Relaxed point defects in ZnAlPS (Pmn21)

Each is one defect in a periodic cell, named by the atoms that it adds and removes. Nearby atoms may have rearranged, and its site needn't be the most stable one. Unless it was free, the lattice is the bulk crystal's, which may come from another functional.

One S vacancy (Al12P12S11Zn12, charge +2), relaxed in r2SCAN+rVV10:
47
Lattice="3.8355 -7.6394 5.4196 3.8355 -7.6394 -5.4196 7.671 7.6394 0" pbc="T T T"
P 9.581 -2.854 -4.12
S 5.741 -6.709 -4.003
S 9.583 0.94 -4.008
Zn 6.227 -1.016 -2.972
Zn 5.78 -8.658 -2.661
Al 5.777 -4.775 -2.725
Al 9.61 -4.754 -2.742
Zn 9.644 -1.021 -2.698
Al 9.555 2.858 -2.75
P 3.828 -4.816 -1.449
P 7.688 -4.796 -1.411
P 11.512 -4.788 -1.405
P 7.673 2.856 -1.395
S 7.676 -8.565 -1.289
S 11.482 -8.576 -1.297
S 7.728 -0.935 -1.267
S 11.535 -0.949 -1.294
Al 7.674 -10.485 -0.052
Al 11.518 -10.515 -0.069
Al 7.703 -2.901 -0.056
Al 7.648 4.76 -0.055
Zn 7.645 -14.208 0.022
Zn 3.809 -6.641 0.005
Zn 7.672 -6.62 0.011
Zn 11.517 -6.611 0.007
Al 11.502 -2.888 -0.049
Zn 7.682 1.044 0.026
Al 3.839 -3.267 0.219
Zn 3.835 1.391 0.273
P 5.766 -10.523 1.295
P 9.592 -10.537 1.288
P 1.885 -2.832 1.309
P 5.795 -2.832 1.311
P 9.597 -2.846 1.309
S 5.752 -6.669 1.402
S 9.586 -6.686 1.406
S 5.765 0.935 1.417
S 9.588 0.947 1.415
Zn 5.288 -8.645 2.45
Al 5.737 -4.759 2.694
Al 9.627 -4.756 2.661
Zn 9.53 -1.016 2.729
Al 9.578 2.871 2.681
Zn 5.731 -1.01 2.754
P 3.825 -4.756 4.015
P 7.687 -4.786 3.966
S 11.46 -0.913 4.153

One S vacancy (Al12P12S11Zn12, charge -2), relaxed in r2SCAN+rVV10:
47
Lattice="3.8355 -7.6394 5.4196 3.8355 -7.6394 -5.4196 7.671 7.6394 0" pbc="T T T"
S 5.829 -6.678 -4.076
P 9.547 -2.863 -4.121
S 9.592 0.925 -4.046
Al 5.724 -4.773 -2.786
Al 9.567 -4.781 -2.768
Al 9.6 2.844 -2.767
Zn 5.748 -8.599 -2.746
Zn 9.626 -1.029 -2.695
Zn 5.514 -0.794 -2.399
P 3.83 -4.852 -1.398
P 7.648 -4.772 -1.423
P 11.487 -4.76 -1.395
P 7.662 2.868 -1.419
S 7.662 -8.554 -1.297
S 11.459 -8.602 -1.307
S 7.764 -0.915 -1.299
S 11.536 -0.942 -1.275
Zn 4.357 0.622 -0.765
Al 3.6 -2.752 -0.265
Al 7.627 -2.839 -0.071
Zn 7.739 -14.249 0.015
Al 7.667 -10.47 0.008
Al 11.41 -10.512 0.019
Zn 11.488 -6.613 -0.009
Al 11.511 -2.858 0.001
Zn 7.712 1.036 0.031
Al 7.645 4.774 -0.024
Zn 3.929 -6.633 0.095
Zn 7.626 -6.575 0.052
P 5.613 -2.797 1.147
P 1.869 -2.873 1.348
P 9.551 -2.824 1.292
P 5.757 -10.467 1.358
P 9.526 -10.35 1.445
S 9.606 -6.628 1.368
S 5.755 0.954 1.364
S 5.799 -6.757 1.522
S 9.616 0.965 1.456
Al 5.716 -4.724 2.575
Al 9.549 -4.725 2.667
Zn 5.71 -1.022 2.655
Al 9.588 2.899 2.72
Zn 9.586 -1.021 2.754
Zn 6.157 -9.153 3.36
P 7.601 -4.761 3.993
P 3.851 -4.733 4.033
S 11.502 -0.948 4.132

One S vacancy (Al12P12S11Zn12, charge +1, atomic moments summing to 0.3 μB), relaxed in r2SCAN+rVV10:
47
Lattice="3.8355 -7.6394 5.4196 3.8355 -7.6394 -5.4196 7.671 7.6394 0" pbc="T T T"
P 9.582 -2.862 -4.115
S 5.743 -6.721 -3.997
S 9.586 0.934 -3.999
Zn 6.059 -1.032 -2.866
Zn 5.743 -8.685 -2.675
Al 5.756 -4.784 -2.726
Al 9.598 -4.764 -2.739
Zn 9.623 -1.032 -2.689
Al 9.595 2.857 -2.735
P 3.841 -4.766 -1.401
P 7.677 -4.789 -1.405
P 11.52 -4.793 -1.413
P 7.677 2.857 -1.402
S 7.67 -8.572 -1.299
S 11.501 -8.593 -1.288
S 7.701 -0.94 -1.27
S 11.516 -0.939 -1.274
Al 7.668 -10.495 -0.056
Al 11.512 -10.539 -0.052
Al 3.834 -2.821 -0.076
Zn 7.655 -14.225 0.026
Zn 3.828 -6.602 0.024
Zn 7.662 -6.623 0.011
Zn 11.516 -6.617 0.013
Al 7.681 -2.893 -0.028
Al 11.506 -2.887 -0.042
Zn 7.679 1.043 0.028
Al 7.669 4.757 -0.031
Zn 3.832 1.18 0.162
P 5.769 -10.517 1.309
P 9.581 -10.536 1.293
P 9.598 -2.856 1.313
P 1.925 -2.838 1.283
P 5.748 -2.835 1.281
S 5.764 -6.695 1.426
S 9.579 -6.696 1.417
S 5.761 0.926 1.421
S 9.59 0.942 1.418
Zn 5.491 -8.663 2.599
Al 9.609 -4.764 2.675
Al 5.726 -4.745 2.659
Zn 5.753 -1.037 2.74
Zn 9.56 -1.021 2.731
Al 9.599 2.888 2.653
P 3.83 -4.77 4.014
P 7.663 -4.82 3.98
S 11.482 -0.926 4.155

One S vacancy (Al12P12S11Zn12, charge -1, atomic moments summing to 0.5 μB), relaxed in r2SCAN+rVV10:
47
Lattice="3.8355 -7.6394 5.4196 3.8355 -7.6394 -5.4196 7.671 7.6394 0" pbc="T T T"
S 5.857 -6.695 -4.102
P 9.563 -2.866 -4.115
S 9.603 0.932 -4.03
Al 5.757 -4.783 -2.798
Al 9.572 -4.79 -2.767
Al 9.595 2.852 -2.753
Zn 5.749 -8.601 -2.736
Zn 9.585 -1.026 -2.692
Zn 5.503 -0.854 -2.427
P 3.851 -4.801 -1.414
P 7.659 -4.791 -1.412
P 11.5 -4.767 -1.396
P 7.659 2.863 -1.412
S 7.673 -8.565 -1.303
S 11.484 -8.609 -1.3
S 7.687 -0.922 -1.298
S 11.519 -0.924 -1.284
Zn 4.128 0.609 -0.568
Al 3.682 -2.72 -0.25
Al 7.641 -2.857 -0.063
Zn 7.733 -14.248 0.019
Al 7.672 -10.481 -0.006
Al 11.434 -10.523 0.022
Zn 11.497 -6.622 0.009
Al 11.52 -2.844 -0.005
Zn 7.689 1.033 0.032
Al 7.652 4.773 -0.033
Zn 3.899 -6.609 0.082
Zn 7.635 -6.605 0.051
P 5.648 -2.822 1.178
P 1.899 -2.84 1.305
P 9.567 -2.829 1.293
P 5.774 -10.464 1.369
P 9.532 -10.377 1.426
S 9.586 -6.665 1.413
S 5.733 0.927 1.355
S 9.606 0.964 1.441
S 5.792 -6.785 1.531
Al 5.724 -4.745 2.606
Al 9.559 -4.732 2.668
Zn 5.741 -1.036 2.674
Zn 9.598 -1.017 2.744
Al 9.596 2.909 2.689
Zn 6.111 -8.873 3.148
P 7.62 -4.796 4.003
P 3.843 -4.745 4.027
S 11.53 -0.943 4.131

One S vacancy (Al12P12S11Zn12, charge -3, atomic moments summing to 0.4 μB), relaxed in r2SCAN+rVV10:
47
Lattice="3.8355 -7.6394 5.4196 3.8355 -7.6394 -5.4196 7.671 7.6394 0" pbc="T T T"
S 5.812 -6.692 -4.061
P 9.574 -2.864 -4.105
P 5.732 -2.763 -4.003
S 9.587 0.956 -4.033
Zn 5.763 -8.626 -2.755
Al 5.73 -4.797 -2.783
Al 9.59 -4.791 -2.754
Al 9.607 2.889 -2.757
Zn 9.645 -1.013 -2.696
Zn 5.54 -0.981 -2.306
P 3.833 -4.833 -1.407
P 7.66 -4.767 -1.416
P 11.514 -4.745 -1.382
P 7.67 2.865 -1.412
S 7.669 -8.555 -1.289
S 11.455 -8.609 -1.282
S 7.807 -0.913 -1.271
S 11.556 -0.949 -1.274
Zn 3.935 0.421 -1.119
Al 3.71 -2.686 -0.335
Zn 7.735 -14.243 0.022
Al 11.447 -10.555 0.005
Al 7.676 -10.465 0.028
Zn 11.467 -6.604 0.002
Al 7.65 -2.843 -0.05
Al 11.55 -2.848 0.028
Al 7.665 4.777 -0.025
Zn 3.89 -6.605 0.063
Zn 7.635 -6.571 0.063
Zn 7.663 1.044 0.056
P 5.651 -2.794 1.182
P 1.927 -2.871 1.3
P 9.577 -2.849 1.306
P 5.782 -10.396 1.411
S 9.605 -6.669 1.387
S 5.744 0.967 1.388
S 5.752 -6.684 1.462
S 9.603 0.97 1.457
Al 5.742 -4.698 2.594
Al 9.558 -4.765 2.674
Zn 5.729 -0.991 2.654
Al 9.604 2.918 2.706
Zn 9.544 -1.029 2.753
Zn 6.126 -8.946 3.417
P 7.63 -4.802 4
P 3.857 -4.723 4.039
S 11.424 -0.941 4.15

One P vacancy (Al12P11S12Zn12, charge +3), loosely relaxed in r2SCAN+rVV10:
47
Lattice="3.8355 -7.6394 5.4196 3.8355 -7.6394 -5.4196 7.671 7.6394 0" pbc="T T T"
P 9.583 -2.86 -4.11
S 5.739 -6.73 -4.014
S 9.61 0.926 -4.01
Al 6.2 -4.772 -3.064
Al 9.621 -4.775 -2.752
Zn 5.783 -8.674 -2.654
Zn 5.805 -0.991 -2.68
Zn 9.555 -1.041 -2.692
P 7.697 -4.807 -1.364
P 11.517 -4.79 -1.397
P 7.653 2.856 -1.363
S 7.691 -8.601 -1.309
S 11.505 -8.567 -1.295
S 3.839 -0.915 -1.332
S 7.683 -0.931 -1.304
S 11.511 -0.921 -1.322
Al 7.684 -10.536 -0.076
Al 11.5 -2.876 -0.066
Al 7.704 -2.846 -0.069
Al 7.632 4.817 -0.066
Zn 7.662 -14.236 -0.014
Al 11.514 -10.485 -0.045
Zn 7.718 -6.677 0.005
Zn 11.473 -6.632 0.004
Zn 7.625 0.991 0.01
Zn 3.861 1.058 -0.015
Al 3.842 -2.42 0.301
Zn 3.829 -7.13 0.428
P 9.566 -10.452 1.311
P 5.781 -10.436 1.29
P 1.866 -2.867 1.302
P 5.81 -2.873 1.304
P 9.601 -2.846 1.291
S 5.806 -6.692 1.422
S 9.591 -6.693 1.431
S 5.739 0.931 1.413
S 9.531 0.957 1.42
Al 12.987 -4.757 2.353
Al 5.749 -4.763 2.692
Al 9.566 -4.751 2.666
Zn 5.782 -1.014 2.738
Zn 9.545 -1.04 2.734
Al 9.596 2.876 2.694
Zn 5.71 -8.651 2.776
P 3.838 -4.786 4
P 7.665 -4.752 4.015
S 11.478 -0.911 4.112

One P vacancy (Al12P11S12Zn12, charge -3), loosely relaxed in r2SCAN+rVV10:
47
Lattice="3.8355 -7.6394 5.4196 3.8355 -7.6394 -5.4196 7.671 7.6394 0" pbc="T T T"
P 9.587 -2.886 -4.131
S 5.775 -6.724 -4.05
S 9.637 0.938 -3.944
Al 5.353 -4.766 -2.767
Al 9.502 -4.77 -2.72
Zn 5.732 -1.044 -2.695
Zn 9.645 -1.027 -2.715
Zn 5.682 -8.637 -2.65
Al 2.822 -4.592 -2.104
P 7.488 -4.782 -1.474
P 7.921 2.849 -1.453
P 11.462 -4.797 -1.368
S 7.661 -8.567 -1.287
S 11.474 -8.589 -1.336
S 7.681 -0.955 -1.288
S 3.837 -0.835 -1.307
S 11.496 -0.996 -1.217
Zn 3.61 -6.226 -0.319
Al 3.632 -2.985 -0.275
Al 11.508 -10.509 -0.069
Al 7.623 -2.914 -0.057
Zn 7.628 -14.299 0.047
Al 7.657 -10.51 -0.011
Zn 7.622 -6.563 0.025
Al 11.584 -2.914 0.047
Zn 3.823 1.091 -0.006
Zn 7.703 1.077 0.021
Al 7.708 4.692 -0.029
Zn 11.607 -6.634 0.072
P 5.63 -2.911 1.185
P 9.616 -10.49 1.259
S 5.653 -6.665 1.334
P 9.578 -2.887 1.295
P 5.838 -10.621 1.433
S 9.596 -6.687 1.409
P 1.907 -2.83 1.374
S 5.738 0.945 1.415
S 9.547 0.924 1.494
Zn 5.781 -8.65 2.649
Al 5.74 -4.775 2.618
Al 9.746 -4.769 2.705
Zn 5.683 -1.087 2.655
Zn 9.588 -1.046 2.731
Al 9.558 2.871 2.696
P 7.719 -4.746 3.941
P 3.841 -4.797 4.023
S 11.52 -0.991 4.12

One P vacancy (Al12P11S12Zn12, charge -1), loosely relaxed in r2SCAN+rVV10:
47
Lattice="3.8355 -7.6394 5.4196 3.8355 -7.6394 -5.4196 7.671 7.6394 0" pbc="T T T"
S 5.757 -6.731 -4.089
P 9.614 -2.858 -4.117
S 9.616 0.919 -4.059
Al 2.416 -4.775 -2.856
Al 5.282 -4.786 -2.875
Zn 5.671 -8.598 -2.656
Al 9.435 -4.76 -2.739
Zn 5.716 -1.085 -2.676
Zn 9.648 -1.007 -2.677
P 7.391 -4.776 -1.483
P 7.967 2.853 -1.496
P 11.383 -4.733 -1.367
S 11.512 -8.582 -1.278
S 7.662 -8.512 -1.333
S 7.673 -0.952 -1.304
S 3.834 -1.238 -1.221
S 11.496 -0.692 -1.207
Zn 7.677 -14.303 -0.056
Al 7.679 -10.457 -0.112
Al 7.625 -2.909 -0.063
Al 11.491 -2.752 -0.057
Al 11.531 -10.542 -0.033
Zn 11.486 -6.584 0.045
Zn 7.614 -6.549 0.026
Zn 3.874 0.879 -0.016
Zn 7.72 1.066 -0.012
Al 7.718 4.707 -0.05
Zn 3.787 -5.891 0.106
Al 3.814 -3.283 0.175
P 5.779 -10.49 1.235
P 9.58 -10.496 1.242
P 9.572 -2.875 1.282
S 9.566 -6.712 1.436
P 5.791 -2.875 1.38
P 1.868 -2.84 1.407
S 5.781 0.948 1.407
S 5.76 -6.698 1.47
S 9.557 0.957 1.471
Zn 5.804 -8.711 2.722
Al 5.845 -4.794 2.728
Al 9.751 -4.774 2.674
Zn 5.758 -1 2.734
Zn 9.57 -1.041 2.713
Al 9.501 2.87 2.734
P 3.841 -4.777 3.992
P 7.806 -4.846 4.039
S 11.517 -1.002 4.089

One P vacancy (Al12P11S12Zn12, charge +2, atomic moments summing to 0.3 μB), relaxed in r2SCAN+rVV10:
47
Lattice="3.8355 -7.6394 5.4196 3.8355 -7.6394 -5.4196 7.671 7.6394 0" pbc="T T T"
P 9.579 -2.846 -4.109
S 5.73 -6.701 -3.993
S 9.623 0.961 -3.985
Al 5.918 -4.746 -2.883
Al 9.586 -4.765 -2.758
Al 9.465 2.905 -2.846
Zn 5.798 -8.677 -2.698
Zn 5.769 -0.993 -2.687
Zn 9.562 -1.019 -2.693
P 7.658 -4.789 -1.382
P 11.5 -4.793 -1.406
P 7.687 2.863 -1.381
S 7.683 -8.577 -1.313
S 11.497 -8.572 -1.3
S 3.822 -0.913 -1.322
S 7.672 -0.935 -1.304
S 11.528 -0.94 -1.327
Al 7.677 -10.509 -0.071
Al 7.692 -2.857 -0.052
Zn 7.665 -14.238 -0.001
Al 11.509 -10.5 -0.043
Zn 7.714 -6.642 0.006
Zn 11.508 -6.617 0.021
Al 11.51 -2.897 -0.046
Al 3.837 -2.7 0.049
Zn 7.625 1.007 0.002
Zn 3.843 1.061 0.019
Al 7.643 4.794 -0.047
Zn 3.831 -7.038 0.332
P 5.781 -10.459 1.3
P 9.566 -10.458 1.306
P 1.902 -2.876 1.277
P 5.772 -2.875 1.278
P 9.601 -2.841 1.296
S 5.79 -6.684 1.414
S 9.6 -6.687 1.421
S 5.741 0.938 1.416
S 9.544 0.957 1.41
Al 5.755 -4.751 2.685
Al 9.598 -4.75 2.661
Zn 5.757 -1.023 2.715
Zn 9.559 -1.034 2.742
Al 9.588 2.883 2.686
Zn 5.717 -8.656 2.757
P 3.837 -4.776 4.005
P 7.681 -4.764 4.007
S 11.485 -0.92 4.123

One P vacancy (Al12P11S12Zn12, charge -2, atomic moments summing to 0.4 μB), relaxed in r2SCAN+rVV10:
47
Lattice="3.8355 -7.6394 5.4196 3.8355 -7.6394 -5.4196 7.671 7.6394 0" pbc="T T T"
S 5.781 -6.746 -4.081
P 9.592 -2.851 -4.107
S 9.662 1.011 -3.935
Al 5.314 -4.824 -2.819
Zn 5.692 -8.633 -2.663
Al 9.468 -4.765 -2.731
Zn 5.71 -1.075 -2.682
Zn 9.644 -0.988 -2.684
Al 2.566 -4.613 -2.554
P 7.442 -4.787 -1.478
P 7.929 2.857 -1.462
P 11.423 -4.757 -1.364
S 11.484 -8.577 -1.298
S 7.674 -8.541 -1.32
S 7.67 -0.953 -1.3
S 3.841 -1.081 -1.247
S 11.505 -0.801 -1.223
Al 7.669 -10.479 -0.068
Al 3.653 -3.321 -0.118
Al 7.607 -2.914 -0.062
Zn 7.661 -14.285 0.006
Al 11.513 -10.52 -0.037
Zn 7.641 -6.561 0.024
Zn 3.805 -5.971 -0.012
Al 11.512 -2.799 -0.031
Zn 3.851 0.955 -0.049
Zn 7.714 1.062 0.006
Al 7.697 4.71 -0.028
Zn 11.566 -6.583 0.087
P 5.666 -2.92 1.241
P 5.782 -10.51 1.294
P 9.586 -10.517 1.266
P 9.562 -2.88 1.286
S 5.769 -6.703 1.447
S 9.598 -6.707 1.43
P 1.88 -2.861 1.382
S 5.757 0.952 1.397
S 9.563 0.932 1.472
Zn 5.81 -8.686 2.725
Al 5.802 -4.778 2.671
Al 9.745 -4.771 2.683
Zn 5.716 -1.06 2.657
Zn 9.571 -1.043 2.725
Al 9.53 2.858 2.711
P 3.843 -4.785 4.006
P 7.767 -4.789 3.998
S 11.506 -0.986 4.117

One P vacancy (Al12P11S12Zn12, charge -4, atomic moments summing to 0.4 μB), relaxed in r2SCAN+rVV10:
47
Lattice="3.8355 -7.6394 5.4196 3.8355 -7.6394 -5.4196 7.671 7.6394 0" pbc="T T T"
P 5.734 -2.923 -4.083
P 9.588 -2.877 -4.125
S 5.769 -6.712 -4.004
S 9.61 0.959 -3.972
Zn 5.668 -8.671 -2.689
Al 9.525 -4.764 -2.713
Zn 5.705 -1.069 -2.683
Zn 9.63 -1.007 -2.718
Al 5.224 -4.805 -2.521
Al 2.565 -4.551 -2.349
P 7.541 -4.788 -1.46
P 7.834 2.851 -1.462
P 11.486 -4.785 -1.395
S 7.663 -8.571 -1.291
S 11.478 -8.599 -1.301
S 7.673 -0.959 -1.289
S 11.473 -0.921 -1.26
S 3.858 -0.943 -1.243
Zn 3.874 -5.909 -0.462
Al 3.7 -3.253 -0.323
Al 7.661 -10.512 -0.011
Al 11.466 -10.525 -0.01
Zn 7.652 -6.561 0.038
Al 7.624 -2.925 -0.044
Al 11.524 -2.847 -0.037
Zn 3.8 1.024 0.012
Zn 7.725 1.068 0.025
Al 7.707 4.703 -0.034
Zn 7.665 -14.278 0.07
Zn 11.582 -6.612 0.058
P 5.659 -2.906 1.225
P 5.757 -10.533 1.325
P 1.941 -2.863 1.324
P 9.572 -2.879 1.298
S 5.778 -6.704 1.432
S 9.614 -6.696 1.431
S 9.604 0.932 1.436
S 5.754 0.951 1.419
Al 5.766 -4.78 2.638
Zn 5.841 -8.664 2.707
Al 9.681 -4.765 2.711
Zn 5.705 -1.08 2.668
Zn 9.58 -1.013 2.714
Al 9.582 2.858 2.66
P 3.845 -4.798 4.02
P 7.695 -4.766 4.002
S 11.522 -0.976 4.124

One Zn vacancy (Al12P12S12Zn11, charge -2), relaxed in r2SCAN+rVV10:
47
Lattice="3.8355 -7.6394 5.4196 3.8355 -7.6394 -5.4196 7.671 7.6394 0" pbc="T T T"
P 9.598 -2.853 -4.125
S 5.753 -6.692 -4.012
S 9.614 0.95 -4.023
Al 5.764 -4.816 -2.782
Al 9.584 2.829 -2.791
Zn 5.773 -8.612 -2.744
Al 9.602 -4.751 -2.747
Zn 5.739 -1.032 -2.697
Zn 9.577 -0.963 -2.748
P 3.837 -4.772 -1.421
P 7.676 -4.774 -1.405
P 11.522 -4.782 -1.419
P 7.677 2.864 -1.407
S 7.678 -8.594 -1.284
S 11.513 -8.576 -1.298
S 3.825 -0.931 -1.302
S 7.67 -0.946 -1.291
S 11.51 -0.941 -1.302
Al 7.677 -10.598 -0.091
Al 7.68 4.816 -0.085
Al 11.51 -10.514 -0.042
Zn 3.832 -6.605 0.012
Zn 7.655 -6.618 0.016
Al 3.831 -2.866 -0.046
Al 7.672 -2.875 -0.032
Al 11.519 -2.877 -0.049
Zn 7.678 1.037 0.021
Zn 11.578 -6.595 0.057
Zn 3.777 1.048 0.055
P 5.766 -10.499 1.291
P 9.592 -10.506 1.3
P 1.918 -2.862 1.298
P 5.753 -2.864 1.304
P 9.594 -2.85 1.3
S 5.751 -6.695 1.418
S 9.587 -6.695 1.41
S 5.761 0.949 1.421
S 9.589 0.941 1.417
Al 5.678 -4.759 2.72
Al 9.593 -4.763 2.671
Zn 5.751 -1.026 2.733
Al 9.67 2.889 2.71
Zn 5.66 -8.69 2.755
Zn 9.664 -1.036 2.771
P 7.668 -4.777 3.999
P 3.836 -4.902 4.088
S 11.504 -0.903 4.162

One Al vacancy (Al11P12S12Zn12, charge -3), loosely relaxed in r2SCAN+rVV10:
47
Lattice="3.8355 -7.6394 5.4196 3.8355 -7.6394 -5.4196 7.671 7.6394 0" pbc="T T T"
P 9.586 -2.857 -4.119
S 5.739 -6.685 -3.991
S 9.595 0.947 -3.989
Al 5.764 -4.668 -2.806
Zn 5.751 -1.139 -2.752
Al 9.59 2.973 -2.809
Al 9.593 -4.752 -2.729
Zn 9.6 -1.023 -2.681
Zn 5.848 -8.656 -2.64
P 3.837 -4.781 -1.413
P 7.665 -4.764 -1.402
P 11.518 -4.783 -1.406
P 7.681 2.857 -1.408
P 7.668 -12.279 -1.344
S 7.658 -8.601 -1.254
S 11.497 -8.593 -1.286
S 11.511 -0.958 -1.278
S 3.821 -0.941 -1.294
S 7.673 -0.935 -1.278
Zn 7.678 -14.152 -0.056
Zn 7.666 -6.669 -0.063
Al 11.416 -10.528 0.042
Zn 3.852 -6.614 0.022
Zn 11.507 -6.614 0.027
Al 3.836 -2.876 -0.038
Al 7.669 -2.875 -0.025
Al 11.6 -2.895 0.04
Zn 3.805 1.031 0.024
Zn 7.668 1.038 0.031
Al 7.676 4.762 -0.03
P 5.911 -10.526 1.18
P 9.449 -10.512 1.201
P 1.918 -2.859 1.312
P 5.753 -2.862 1.315
P 9.598 -2.867 1.304
S 5.771 -6.711 1.414
S 9.587 -6.699 1.436
S 5.755 0.948 1.431
S 9.581 0.93 1.422
Zn 5.711 -8.79 2.645
Al 5.661 -4.792 2.716
Al 9.575 -4.769 2.688
Al 9.675 2.868 2.725
Zn 5.63 -1.043 2.795
Zn 9.582 -1.045 2.752
P 7.653 -4.774 4.016
S 11.504 -0.945 4.146

One Al vacancy (Al11P12S12Zn12, charge -2, atomic moments summing to 0.5 μB), loosely relaxed in r2SCAN+rVV10:
47
Lattice="3.8355 -7.6394 5.4196 3.8355 -7.6394 -5.4196 7.671 7.6394 0" pbc="T T T"
P 9.563 -2.852 -4.116
S 5.748 -6.727 -3.992
S 9.587 0.946 -3.985
Al 5.718 -4.771 -2.776
Zn 5.667 -1.077 -2.769
Al 9.582 2.972 -2.806
Al 9.596 -4.753 -2.736
Zn 9.591 -1.02 -2.678
Zn 5.853 -8.672 -2.611
P 3.812 -4.79 -1.398
P 11.516 -4.77 -1.39
P 7.654 -4.74 -1.426
P 7.68 2.859 -1.408
P 7.737 -12.317 -1.297
S 11.492 -8.583 -1.305
S 11.503 -0.953 -1.278
S 3.804 -0.95 -1.291
S 7.629 -0.938 -1.32
S 7.675 -8.597 -1.23
Al 11.461 -10.533 -0.057
Zn 7.643 -6.643 -0.076
Zn 7.671 -14.205 -0.015
Zn 3.838 -6.622 0.032
Zn 11.513 -6.617 0.025
Al 3.832 -2.882 -0.027
Al 7.663 -2.859 -0.034
Al 11.612 -2.876 0.043
Zn 3.82 1.021 0.026
Zn 7.675 1.036 0.027
Al 7.666 4.761 -0.027
P 9.522 -10.56 1.229
P 5.939 -10.52 1.186
P 1.913 -2.854 1.328
P 5.754 -2.854 1.316
P 9.604 -2.849 1.293
S 5.76 -6.709 1.411
S 9.575 -6.688 1.408
S 5.761 0.953 1.424
S 9.591 0.967 1.455
Zn 5.701 -8.78 2.643
Al 5.705 -4.788 2.695
Al 9.594 -4.76 2.669
Zn 9.584 -1.029 2.741
Zn 5.622 -1.025 2.782
Al 9.675 2.916 2.771
P 7.675 -4.802 3.994
S 11.503 -0.947 4.141

One interstitial S atom (Al12P12S13Zn12, charge -2), loosely relaxed in r2SCAN+rVV10:
49
Lattice="3.8355 -7.6394 5.4196 3.8355 -7.6394 -5.4196 7.671 7.6394 0" pbc="T T T"
S 5.749 -6.702 -4.058
P 9.65 -2.929 -4.097
S 9.655 0.975 -3.959
P 5.822 -2.947 -3.949
Zn 5.549 -8.668 -2.791
Zn 9.591 -1.045 -2.76
Al 9.65 2.915 -2.801
Al 5.787 -4.83 -2.67
Al 9.661 -4.791 -2.722
Zn 5.785 -1.071 -2.658
P 7.725 2.848 -1.465
S 9.796 -10.042 -1.444
P 3.821 -4.896 -1.429
P 7.751 -4.823 -1.404
P 11.568 -4.789 -1.401
S 7.303 -8.43 -1.343
S 3.85 -0.959 -1.34
S 11.425 -0.958 -1.278
S 7.728 -0.914 -1.329
S 12.266 -8.484 -0.969
Al 7.891 -10.464 -0.181
Al 3.799 -2.947 -0.198
Al 11.548 -10.491 -0.063
Al 7.717 -2.866 -0.127
Al 7.692 4.732 -0.069
Zn 7.64 -14.33 -0.049
Zn 11.581 -6.597 0.018
Al 11.575 -2.892 -0.04
Zn 3.86 0.969 0.004
Zn 7.745 1.031 -0.022
Zn 3.902 -6.647 0.064
Zn 7.629 -6.6 0.055
P 5.715 -2.875 1.003
P 5.883 -10.483 1.214
P 1.941 -2.9 1.256
P 9.623 -2.908 1.27
S 9.636 -6.775 1.362
S 9.623 0.917 1.393
S 5.821 0.96 1.391
S 5.775 -6.586 1.47
Zn 5.253 -1.008 2.395
Zn 5.851 -8.632 2.6
Al 9.636 -4.845 2.629
Zn 9.758 -1.068 2.671
Al 9.63 2.845 2.656
Al 5.813 -4.472 2.797
P 3.817 -4.853 4.005
P 7.812 -4.883 4.024
S 11.716 -1.006 4.076

One interstitial S atom (Al12P12S13Zn12, charge -1, atomic moments summing to 0.6 μB), relaxed in r2SCAN+rVV10:
49
Lattice="3.8355 -7.6394 5.4196 3.8355 -7.6394 -5.4196 7.671 7.6394 0" pbc="T T T"
S 5.782 -6.698 -4.065
P 5.825 -2.888 -4.102
P 9.64 -2.89 -4.133
S 9.656 0.947 -3.94
Zn 5.564 -8.648 -2.776
Al 5.806 -4.787 -2.764
Al 9.667 2.902 -2.777
Al 9.636 -4.748 -2.732
Zn 9.585 -1.06 -2.725
Zn 5.79 -1.046 -2.726
P 3.886 -4.824 -1.434
P 7.716 -4.766 -1.412
P 11.547 -4.766 -1.413
P 7.748 2.836 -1.443
S 7.307 -8.401 -1.294
S 3.896 -0.974 -1.323
S 7.697 -0.937 -1.323
S 11.435 -0.944 -1.282
S 12.007 -8.435 -1.189
Al 7.759 -10.502 -0.202
Al 11.604 -10.476 -0.169
Al 3.828 -2.916 -0.11
Al 7.742 -2.85 -0.064
Al 7.718 4.722 -0.055
Zn 7.644 -14.354 0
Zn 3.906 -6.619 0.024
Zn 11.64 -6.572 0.024
Al 11.564 -2.879 -0.044
Zn 3.904 0.968 0.003
Zn 7.753 1.008 -0.022
Zn 7.644 -6.547 0.06
P 5.851 -10.497 1.24
P 5.757 -2.907 1.158
S 9.654 -6.745 1.34
P 1.951 -2.891 1.291
P 9.649 -2.883 1.301
S 9.642 0.922 1.361
S 5.826 0.969 1.409
S 5.774 -6.655 1.461
Zn 5.293 -0.903 2.547
Al 9.676 -4.84 2.624
Al 9.608 2.822 2.65
Zn 5.86 -8.672 2.654
Zn 9.798 -1.03 2.698
Al 5.79 -4.701 2.793
S 5.845 -2.588 3.905
P 3.774 -4.921 4.018
P 7.836 -4.904 4
S 11.7 -1.007 4.113
